Relaxed structures: SbTa on amorphous ZrO2

The learned potential PET-MAD made the oxide and the electrode by melting and quenching. DFT then relaxed the atoms toward forces of 0.1 eV/Å.

A periodic stack of oxide and electrode (O84Sb26Ta25Zr42), relaxed in r2SCAN:
177
Lattice="10.5 0 0 0 10.5 0 0 0 27.3822" pbc="T T T"
Zr 6.338 8.009 0.105
Zr 3.817 10.078 0.289
Zr 7.668 1.409 0.415
Zr 3.416 2.955 0.72
O 6.78 10.046 0.829
O 7.284 3.434 1.04
O 1.584 2.207 1.224
O 10.031 4.524 1.22
O 5.72 6.2 1.15
O 9.546 2.042 1.322
Zr 9.452 6.449 1.272
O 4.615 8.492 1.313
O 1.996 9.956 1.286
O 2.258 7.013 1.578
O 7.881 7.846 1.572
O 4.375 1.151 1.655
O 10.116 10.031 1.885
O 3.706 4.4 2.082
Zr 4.037 6.666 2.3
Zr 8.103 9.607 2.476
O 7.509 1.209 2.582
Zr 0.656 1.28 2.706
Zr 8.564 3.49 2.675
Zr 1.449 8.518 2.677
O 10.325 7.369 2.927
O 8.541 5.546 3.048
Zr 5.457 0.804 3.462
O 3.166 8.117 3.733
O 6.417 9.477 3.657
O 2.312 2.263 3.839
O 10.15 2.684 3.761
O 5.499 2.805 3.887
O 1.126 10.164 4.04
Zr 3.657 3.881 4.088
O 4.856 5.776 4.094
O 2.211 5.253 4.38
O 8.927 9.097 4.4
Zr 9.19 6.763 4.599
O 7.966 3.449 4.696
O 3.912 0.229 4.774
O 6.545 0.854 5.424
O 7.39 7.172 5.457
O 0.523 7.626 5.637
Zr 3.377 8.876 5.606
Zr 2.386 1.531 5.716
O 9.944 5.25 5.696
Zr 7.167 9.401 5.656
Zr 6.404 2.882 5.816
Zr 9.824 3.103 5.808
O 3.923 2.835 5.912
Zr 5.447 6.421 5.867
Zr 10.495 9.686 5.87
O 0.195 1.251 5.953
Zr 1.528 5.682 6.104
O 5.303 8.579 6.146
O 1.271 3.573 6.337
O 3.368 6.83 6.278
O 5.918 4.689 6.595
O 2.049 10.053 6.58
O 8.754 9.739 6.837
O 8.227 2.658 7.151
Sb 5.67 0.491 8.596
Ta 7.983 2.092 9.023
Sb 2.563 5.338 9.2
Sb 6.464 8.163 9.378
Sb 2.992 8.323 9.371
Sb 9.756 8.585 9.448
Sb 6.517 4.323 9.923
Sb 10.489 3.473 9.982
Ta 10.105 0.666 10.198
Sb 2.802 1.276 10.26
Ta 7.513 10.383 10.752
Sb 0.869 6.686 11.092
Ta 5.597 1.844 11.172
Ta 4.694 9.617 11.248
Ta 3.042 3.803 11.741
Ta 1.617 9.573 11.78
Ta 8.457 2.908 11.891
Sb 8.082 5.88 12.043
Sb 4.408 6.848 12.036
Ta 0.917 1.911 12.339
Ta 5.609 4.388 12.683
Ta 0.025 4.499 12.749
Sb 9.237 0.094 12.895
Ta 3.693 1.171 13.137
Ta 6.412 9.702 13.49
Ta 6.662 1.95 13.799
Ta 2.559 5.479 13.915
Sb 0.943 7.858 14.001
Ta 3.643 8.833 14.102
Ta 9.527 2.359 14.549
Ta 1.279 0.103 14.641
Ta 7.747 4.62 14.584
Ta 1.865 2.786 14.833
Sb 5.164 6.26 14.859
Sb 7.991 7.683 15.028
Ta 4.574 3.499 15.214
Ta 8.075 0.038 15.504
Sb 10.487 4.884 15.532
Ta 4.849 0.774 15.699
Ta 5.534 8.654 16.186
Ta 7.19 2.677 16.553
Sb 10.246 8.848 16.604
Sb 2.592 5.182 16.817
Sb 2.871 9.376 16.847
Sb 10.14 1.418 17.144
Sb 2.907 2.09 17.444
Sb 8.335 4.867 17.695
Sb 6.525 0.332 17.985
Sb 5.205 4.022 18.064
Sb 7.547 7.606 18.222
Sb 4.902 6.918 18.611
O 2.076 6.03 20.492
O 0.561 3.165 20.638
O 8.072 1.972 20.912
O 4.836 3.296 20.944
O 9.42 6.137 20.934
O 3.421 9.158 20.874
O 7.415 8.431 21.153
Zr 0.519 5.041 21.302
Zr 3.227 7.242 21.513
Zr 7.605 10.323 21.453
O 9.73 10.44 21.506
O 5.786 0.683 21.712
Zr 9.883 2.135 21.859
Zr 6.54 3.017 21.854
Zr 3.911 -0.001 22.226
Zr 8.087 6.801 22.226
O 2.756 1.67 22.327
Zr 3.447 3.591 22.387
O 7.035 4.923 22.428
O 4.289 5.721 22.415
O 9.767 3.97 22.71
O 1.678 7.812 22.736
O 1.782 4.75 22.956
Zr 0.251 9.447 22.96
O 9.437 7.983 23.224
O 4.257 8.632 23.365
O 8.019 2.271 23.527
O 5.195 3.307 23.451
O 6.436 7.418 23.5
O 7.633 10.17 23.541
O 0.042 1.17 23.647
O 2.136 10.027 23.644
Zr 5.579 5.726 24.073
O 4.593 0.593 24.208
O 8.541 6 24.26
O 2.972 3.109 24.532
Zr 8.7 4.009 24.479
Zr 6.009 9.219 24.471
Zr 2.635 8.105 24.676
Zr 2.239 1.201 24.791
Zr 8.817 0.775 24.933
O 3.532 6.252 24.863
Zr 1.885 4.989 25.041
O 10.194 9.488 25.03
O 6.702 4.157 25.203
O 1.002 6.902 25.153
Zr 5.224 2.299 25.252
Zr 9.33 7.479 25.383
O 0.002 4.328 25.465
O 7.56 8.537 25.768
O 6.732 1.145 25.889
O 5.816 6.492 26.002
O 8.874 2.582 26.114
O 0.82 1.297 26.216
O 4.956 9.11 26.195
O 2.294 9.469 26.207
O 3.624 1.374 26.48
O 9.002 0.151 26.897
O 4.945 3.552 26.898
O 2.104 4.039 26.903
O 8.3 6.053 26.978
Zr 0.178 3.135 27.228
Zr 6.51 4.916 27.169
Zr 0.372 9.868 27.169
O 10.242 7.921 27.327

A periodic stack of oxide and electrode (O84Sb26Ta25Zr42), relaxed in r2SCAN:
177
Lattice="10.5 0 0 0 10.5 0 0 0 26.9346" pbc="T T T"
O 9.099 4.039 0.017
O 4.02 3.017 0.059
Zr 7.944 2.27 0.16
Zr 1.73 5.333 0.203
Zr 3.796 8.336 0.156
O 0.577 0.811 0.393
O 6.073 1.521 0.724
Zr 2.136 2.136 0.71
O 4.915 6.649 0.781
O 8.518 0.468 0.91
O 6.796 4.146 1.036
O 6.772 8.845 1.324
O 8.111 6.518 1.382
O 2.505 6.952 1.384
O 0.166 5.941 1.511
O 2.003 3.928 1.748
O 3.643 1.068 1.773
Zr 5.113 3.28 1.771
O 9.519 8.821 1.794
Zr 8.984 4.761 1.984
Zr 5.601 10.461 2.074
Zr 10.086 0.409 2.219
O 8.841 2.512 2.283
O 4.136 8.938 2.252
Zr 0.768 7.622 2.534
O 1.22 1.649 2.697
O 1.222 9.617 2.709
O 4.34 4.78 2.852
Zr 4.172 6.78 2.909
Zr 7.811 8.001 2.947
O 5.732 1.983 3.155
O 6.234 6.765 3.189
Zr 2.758 0.277 3.452
O 7.11 9.919 3.468
O 10.207 4.243 3.562
Zr 1.634 3.518 3.823
O 7.71 4.518 3.838
O 9.791 7.293 3.96
O 2.269 7.355 3.958
O 9.455 0.618 4.242
O 3.206 2.245 4.269
Zr 8.87 2.765 4.316
O 4.545 10.412 4.433
Zr 6.5 5.749 5.008
O 4.569 6.676 5.037
Zr 5.124 2.352 5.127
O 2.249 4.854 5.087
O 7.553 7.921 5.074
O 0.35 2.448 5.201
O 7.213 1.712 5.303
Zr 7.527 10.187 5.414
O 2.026 10.357 5.434
O 5.585 4.167 5.725
Zr 2.682 6.609 5.792
Zr 0.289 0.606 5.972
Zr 9.37 7.45 5.971
O 9.389 9.513 6.245
O 8.192 5.773 6.375
Zr 4.145 10.041 6.407
O 6.08 9.722 6.638
O 0.751 6.944 6.677
O 4.423 1.435 6.763
O 3.345 8.174 7.186
Sb 9.187 2.623 7.771
Sb 2.652 4.358 8.072
Ta 8.445 5.23 8.248
Ta 0.521 6.291 8.581
Sb 1.647 0.525 8.739
Sb 6.253 7.222 8.691
Ta 3.499 7.851 9.126
Ta 5.336 4.468 9.526
Sb 9.114 10.165 9.466
Sb 5.415 1.531 9.573
Ta 0.357 3.705 9.881
Ta 8.882 7.431 9.959
Ta 8.012 2.091 10.273
Ta 2.997 2.671 10.306
Ta 0.926 8.579 10.457
Ta 6.35 9.384 10.571
Ta 3.511 10.108 10.557
Ta 2.736 5.492 10.66
Sb 7.863 4.855 11.042
Ta 0.699 1.265 11.394
Ta 5.297 6.628 11.375
Ta 10.452 6.08 11.812
Ta 5.299 3.571 11.996
Ta 8.97 10.319 12.296
Ta 2.47 7.423 12.427
Sb 7.673 7.715 12.543
Ta 9.18 2.917 12.627
Sb 6.677 1.159 12.75
Ta 1.548 4.042 12.714
Sb 3.201 1.566 12.86
Sb 4.654 9.071 12.911
Sb 0.807 9.335 13.434
Sb 3.964 5.385 13.657
Ta 0.735 1.572 14.26
Sb 9.579 5.284 14.413
Sb 7.123 3.481 14.645
Ta 9.052 8.239 14.846
Ta 1.432 6.76 14.877
Ta 8.575 0.689 15.012
Sb 6.359 9.079 15.457
Sb 1.724 3.865 15.666
Sb 2.983 1.06 16.203
Ta 0.416 10.005 16.232
Sb 3.827 5.698 16.563
Sb 2.903 8.534 16.705
Sb 7.631 6.77 16.848
Sb 6.438 1.105 16.897
Sb 9.957 2.4 16.91
Sb 0.134 7.267 17.375
Sb 8.541 9.546 17.672
Sb 1.3 0.901 18.534
Zr 6.413 1.373 19.932
O 7.624 2.925 19.968
O 7.955 0.202 20.106
O 5.276 6.525 20.235
O 2.869 4.777 20.324
O 4.887 2.608 20.722
Zr 4.715 4.711 20.885
O 7.639 8.056 20.938
O 1.278 7.148 21.007
O 5.338 10.336 20.963
O 0.238 3.134 21.096
O 0.294 10.042 21.088
Zr 1.136 5.186 21.216
O 9.439 5.318 21.229
Zr 5.522 8.223 21.198
Zr 8.713 3.351 21.527
Zr 8.849 9.715 21.559
O 2.715 0.101 21.782
O 6.924 4.786 22.001
Zr 0.953 1.42 22.133
Zr 1.666 8.806 22.061
Zr 8.143 6.511 22.227
O 3.703 8.019 22.2
O 9.239 1.292 22.338
Zr 4.339 1.237 22.358
O 2.688 2.495 22.48
O 6.503 1.972 22.634
O 9.665 8.01 22.688
O 4.447 4.978 22.896
O 6.213 7.499 23.007
O 1.827 5.189 23.088
O 7.566 9.845 23.155
O 8.358 3.41 23.643
O 0.884 10.394 23.626
O 0.63 2.856 23.838
Zr 6.175 3.861 23.78
Zr 3.503 6.649 23.803
O 1.715 7.729 23.875
Zr 7.91 1.23 23.989
O 9.034 5.84 24.005
O 4.94 0.105 24.075
O 4.421 2.705 24.218
Zr 2.522 3.59 24.284
Zr 10.331 7.331 24.517
Zr 6.144 8.957 24.502
Zr 9.854 3.945 25.017
O 6.317 5.149 25.234
O 4.469 7.829 25.153
O 6.661 2.4 25.351
O 3.023 5.429 25.44
O 9.228 1.88 25.514
Zr 1.108 10.358 25.599
O 7.294 10.368 25.588
O 0.327 5.798 25.741
O 9.926 8.931 25.683
O 2.699 1.164 25.755
O 7.276 7.726 25.802
Zr 4.851 1.352 25.88
O 1.36 3.49 26.166
O 2.028 8.85 26.422
O 4.857 9.985 26.807
Zr 6.607 6.079 26.932
Zr 8.292 9.157 26.918

A periodic stack of oxide and electrode (O84Sb26Ta25Zr42), relaxed in r2SCAN:
177
Lattice="10.5 0 0 0 10.5 0 0 0 27.7428" pbc="T T T"
O 4.644 2.379 0.054
Zr 7.17 5.551 0.336
Zr 9.072 8.819 0.329
Zr 3.735 7.204 0.483
O 4.984 8.855 0.484
Zr 10.018 3.875 0.594
O 2.703 0.316 0.677
O 8.629 2.193 0.695
O 1.282 2.544 0.841
Zr 6.553 2.171 1.056
O 7.564 7.539 1.124
O 2.003 8.056 1.082
O 0.98 5.047 1.181
O 5.333 6.166 1.196
O 0.108 10.261 1.154
O 5.455 0.605 1.684
O 10.034 7.66 1.716
O 6.468 4.101 1.759
O 8.681 5.146 1.823
O 8.059 9.969 1.801
O 3.409 3.835 1.889
Zr 6.161 9.233 2.212
Zr 2.001 9.705 2.269
Zr 9.429 0.983 2.505
Zr 1.151 6.522 2.473
O 9.989 3.033 2.735
O 3.298 6.622 2.662
Zr 4.743 5.004 2.835
Zr 1.82 2.874 2.914
O 7.513 1.879 3.009
Zr 8.504 7.078 3.052
O 3.858 9.392 3.171
O 1.016 0.815 3.285
Zr 7.996 3.847 3.387
O 6.491 7.764 3.555
O 3.347 1.946 3.81
O 1.444 8.354 3.843
O 1.794 4.601 3.915
O 10.274 6.283 3.898
O 5.791 3.737 4.051
O 6.291 10.306 4.128
O 7.779 5.602 4.372
O 9.285 0.659 4.477
O 8.835 8.327 4.588
Zr 4.254 0.42 4.713
Zr 3.469 7.553 4.663
O 4.442 5.745 4.793
Zr 7.377 1.263 5.184
O 8.218 3.214 5.343
Zr 0.721 0.608 5.411
Zr 0.109 7.646 5.542
Zr 6.869 8.599 5.554
O 2.597 10.474 5.627
O 0.794 2.594 5.723
O 4.785 8.676 5.659
O 5.389 1.763 5.848
O 1.986 6.746 5.813
Zr 4.882 3.848 5.891
Zr 1.354 4.553 5.873
Zr 8.059 5.195 6.347
O 0.187 9.417 6.377
O 7.536 10.27 6.436
O 10.112 5.633 6.519
O 3.058 4.085 6.697
O 7.528 7.051 6.656
O 6.308 4.444 7.027
Sb 6.682 8.822 8.935
Sb 7.538 1.833 9.061
Sb 3.571 7.889 9.115
Sb 0.799 8.434 9.731
Sb 7.129 5.297 9.951
Sb 4.359 0.573 10.076
Sb 10.164 5.915 10.086
Sb 4.286 4.986 10.239
Ta 6.968 0.085 11.213
Sb 9.286 2.188 11.223
Ta 7.827 7.869 11.201
Ta 6.227 2.748 11.537
Ta 4.955 8.553 11.526
Ta 2.765 6.849 11.717
Sb 3.344 2.598 11.951
Sb 9.386 10.023 12.281
Ta 6.016 6.132 12.496
Ta 10.401 7.513 12.472
Sb 0.671 4.741 12.863
Ta 4.706 0.343 13.043
Sb 2.231 9.37 12.986
Sb 7.814 4.198 13.488
Ta 7.574 1.242 13.882
Sb 3.748 5.231 13.92
Ta 7.146 8.819 13.936
Ta 5.34 3.025 14.177
Ta 4.439 8.047 14.316
Ta 1.626 6.97 14.498
Ta 9.41 6.147 14.683
Ta 10.066 9.313 14.845
Sb 2.851 1.677 15.094
Sb 10.034 1.787 15.203
Ta 6.236 5.881 15.338
Ta 1.561 4.125 15.637
Ta 5.444 0.613 15.773
Ta 2.372 9.341 15.916
Ta 7.571 3.109 16.107
Ta 3.424 6.366 16.496
Sb 8.202 7.806 16.507
Ta 7.98 0.161 16.6
Ta 4.365 3.594 16.637
Ta 5.397 8.507 16.865
Ta 0.613 7.098 17.003
Sb 9.629 4.749 17.31
Sb 0.135 9.947 17.667
Sb 3.694 0.305 18.145
Sb 5.835 5.631 18.108
Sb 2.104 4.491 18.305
Sb 6.436 2.144 18.378
Sb 2.884 8.087 18.61
Sb 6.733 9.79 19.013
O 7.952 5.118 20.944
O 4.298 9.052 21.149
O 2.876 2.168 21.177
O 4.015 5.36 21.349
O 2.028 7.285 21.313
O 0.06 9.666 21.288
O 0.552 4.41 21.391
Zr 2.472 4.034 21.616
Zr 3.501 0.338 21.672
O 5.956 7.24 21.658
Zr 6.207 5.199 21.857
O 5.824 3.216 21.954
O 7.78 0.013 22.055
O 8.763 2.502 22.132
Zr 3.827 7.25 22.19
Zr 6.226 9.16 22.242
Zr 9.29 4.559 22.279
Zr 0.652 8.107 22.44
Zr 9.807 0.567 22.502
O 5.246 0.55 22.588
Zr 6.934 1.86 22.812
O 2.379 9.892 22.977
O 9.951 6.588 23.227
O 0.701 1.77 23.337
O 7.337 5.054 23.537
O 2.393 4.22 23.62
O 4.735 8.531 23.676
O 10.309 9.458 23.793
O 4.775 5.844 23.881
O 2.266 7.367 23.919
O 7.242 8.562 24.005
O 9.712 4.126 24.319
O 8.495 0.842 24.391
O 6.729 2.6 24.685
Zr 0.973 3.123 24.7
Zr 2.948 9.176 24.807
Zr 6.08 4.499 25.112
Zr 8.799 9.39 25.081
Zr 3.122 5.732 25.155
Zr 9.937 5.971 25.302
Zr 5.863 8.171 25.517
O 4.207 4.074 25.733
O 1.17 5.162 25.707
O 4.639 9.993 25.719
O 1.673 9.996 26.032
O 3.8 7.572 26.062
Zr 8.131 1.932 26.151
O 2.198 2.243 26.152
O 6.395 6.271 26.237
O 9.758 7.86 26.179
O 10.182 2.597 26.448
O 7.381 8.905 26.578
O 9.403 0.073 26.713
O 7.012 3.74 26.932
O 9.104 5.268 27.026
O 6.662 0.982 27.094
Zr 0.876 0.867 27.208
O 3.097 5.543 27.33
Zr 4.55 0.334 27.543
Zr 3.071 3.522 27.561
